Relaxed crystal structures

BaBiSb (P21/m), relaxed in r2SCAN:
{"group": "P2_1/m", "cell": {"a": 5.186, "b": 4.517, "c": 9.777, "beta": 102.37}, "sites": [["Ba", "2e", 0.0898, 0.25, 0.2078], ["Bi", "2e", 0.6882, 0.25, 0.4797], ["Sb", "2e", 0.4546, 0.25, 0.9013]]}

BaPrBi (I4/mmm), relaxed in r2SCAN:
{"group": "I4/mmm", "cell": {"a": 5.014, "c": 19.021}, "sites": [["Ba", "4e", 0, 0, 0.176], ["Pr", "4c", 0, 0.5, 0], ["Bi", "4e", 0, 0, 0.3734]]}

BaLaBi (I4/mmm), relaxed in PBEsol:
{"group": "I4/mmm", "cell": {"a": 4.945, "c": 18.696}, "sites": [["Ba", "4e", 0, 0, 0.1781], ["La", "4c", 0, 0.5, 0], ["Bi", "4e", 0, 0, 0.373]]}

BaGaBi2 (I4/mmm), relaxed in r2SCAN:
{"group": "I4/mmm", "cell": {"a": 4.884, "c": 22.681}, "sites": [["Ba", "4e", 0, 0, 0.1169], ["Ga", "4d", 0, 0.5, 0.25], ["Bi", "4c", 0, 0.5, 0], ["Bi", "4e", 0, 0, 0.3189]]}
